Relaxed structures from a DFT study of N on O's site next to interstitial H in TiO2 (I41/amd)

They can include metastable forms, forms that only their symmetry keeps from distorting, and reference structures, such as a clean host or a free molecule. Many lattices were held, and may come from another functional. Learned potentials proposed many of the starting structures, and made any amorphous part.

A supercell with the defect (1 H, 1 N, 107 O and 54 Ti atoms, charge +1, net moment 1 μB), relaxed in HSE06:
163
Lattice="-3.7775 7.5551 9.5809 -7.5551 3.7775 -9.5809 -13.2214 -1.8888 4.7904" pbc="T T T"
O -15.119 2.819 -6.385
O -7.554 2.819 -6.413
O -11.323 2.856 -6.387
Ti -13.199 2.826 -5.977
Ti -9.437 2.845 -5.991
Ti -5.671 2.833 -6.004
O -13.231 4.726 -5.583
O -9.418 4.723 -5.566
O -17.009 2.834 -4.011
O -13.226 2.833 -4.007
O -9.455 2.831 -4.016
O -5.663 2.828 -4.017
O -9.443 6.61 -4.006
Ti -16.998 4.73 -3.584
Ti -13.225 4.724 -3.601
Ti -9.45 4.718 -3.594
O -15.111 4.726 -3.183
O -11.331 4.724 -3.178
O -7.553 4.709 -3.172
O -17.003 0.942 -1.625
O -13.235 0.938 -1.623
O -9.477 0.943 -1.644
O -5.66 0.942 -1.637
O -1.89 0.943 -1.613
O -20.775 4.723 -1.62
O -16.999 4.713 -1.622
O -13.222 4.723 -1.622
O -9.439 4.693 -1.614
O -5.671 4.678 -1.613
O -13.221 8.497 -1.613
O -9.443 8.498 -1.621
Ti -7.593 0.945 -1.376
Ti -15.123 0.947 -1.195
Ti -11.364 0.945 -1.196
Ti -3.781 0.946 -1.186
Ti -18.891 4.715 -1.22
Ti -15.106 4.722 -1.204
Ti -11.334 4.72 -1.203
Ti -7.553 4.731 -1.211
Ti -11.332 8.498 -1.201
O -18.891 2.826 -0.786
O -15.114 2.831 -0.786
O -11.35 2.831 -0.784
O -3.762 2.828 -0.767
O -18.883 6.611 -0.808
O -15.123 6.61 -0.79
O -11.325 6.606 -0.785
O -7.551 6.605 -0.81
O -11.331 10.386 -0.783
O -7.586 2.744 -0.709
O -15.113 0.946 0.774
O -11.341 0.945 0.771
O -3.903 0.946 0.795
O -18.894 4.712 0.769
O -15.107 4.718 0.77
O -11.321 4.716 0.777
O -7.555 4.762 0.758
O -15.079 8.487 0.776
O -11.344 8.497 0.776
H -6.155 0.949 0.945
N -7.178 0.947 1.057
Ti -18.885 2.807 1.191
Ti -15.116 2.831 1.191
Ti -11.355 2.834 1.192
Ti -3.785 2.855 1.21
Ti -22.669 6.609 1.192
Ti -18.879 6.555 1.192
Ti -15.107 6.6 1.19
Ti -11.331 6.608 1.189
Ti -7.548 6.658 1.196
Ti -15.119 10.364 1.205
Ti -11.344 10.382 1.189
Ti -7.596 2.966 1.264
O -17.003 2.837 1.613
O -13.223 2.834 1.611
O -9.441 2.808 1.613
O -20.777 6.608 1.605
O -16.997 6.601 1.603
O -13.217 6.593 1.608
O -9.443 6.619 1.61
O -13.227 10.409 1.613
O -5.643 2.975 1.659
O -11.334 -0.943 3.169
O -15.111 2.832 3.168
O -11.336 2.834 3.17
O -3.764 2.816 3.199
O -7.564 2.857 3.202
O -18.886 6.606 3.157
O -15.111 6.601 3.165
O -11.332 6.614 3.171
O -7.553 6.61 3.163
Ti -13.228 -0.944 3.603
Ti -9.461 -0.934 3.61
Ti -16.995 2.832 3.594
Ti -13.227 2.833 3.595
Ti -9.462 2.831 3.616
Ti -1.881 2.834 3.599
Ti -5.642 2.85 3.607
Ti -20.779 6.616 3.565
Ti -16.995 6.602 3.583
Ti -13.22 6.602 3.579
Ti -9.449 6.608 3.579
Ti -5.665 6.614 3.592
O -13.223 0.946 4.01
O -9.447 0.949 4.015
O -17.009 4.718 4
O -13.219 4.72 4.008
O -9.451 4.726 4.014
O -5.658 4.731 4.025
O -20.782 8.502 4.001
O -17 8.491 4.012
O -13.24 8.498 3.995
O -9.429 8.497 4.003
O -13.222 -0.945 5.566
O -16.97 2.843 5.564
O -13.227 2.836 5.571
O -9.457 2.839 5.578
O -5.661 2.837 5.582
O -20.777 6.613 5.554
O -17.007 6.604 5.561
O -13.233 6.611 5.56
O -9.436 6.615 5.568
O -5.669 6.616 5.574
Ti -13.308 8.495 5.947
Ti -13.232 0.946 5.985
Ti -16.999 4.727 5.987
Ti -13.228 4.726 5.985
Ti -9.438 4.736 5.991
Ti -5.664 4.725 5.994
Ti -20.789 8.508 5.978
Ti -17.038 8.494 5.974
Ti -9.378 8.493 5.967
O -15.115 0.931 6.408
O -11.336 0.941 6.4
O -18.886 4.726 6.402
O -15.107 4.732 6.407
O -11.334 4.74 6.41
O -7.559 4.722 6.41
O -3.778 4.73 6.404
O -22.669 8.497 6.397
O -18.901 8.498 6.396
O -15.137 8.496 6.384
O -11.343 8.5 6.373
O -7.545 8.505 6.399
O -16.999 4.72 7.962
O -13.217 4.741 7.968
O -9.451 4.761 7.973
Ti -15.111 4.726 8.382
Ti -11.334 4.715 8.372
Ti -7.55 4.722 8.386
O -15.104 2.836 8.8
O -18.887 6.61 8.801
O -15.123 6.612 8.799
O -7.541 6.614 8.814
O -11.364 6.696 8.869
O -11.334 4.681 10.339
O -15.104 4.728 10.362
Ti -11.368 6.477 10.839
Ti -18.867 6.607 10.774
Ti -15.122 6.609 10.773
O -9.422 6.473 11.232
O -16.999 6.615 11.193
O -13.217 6.641 11.189
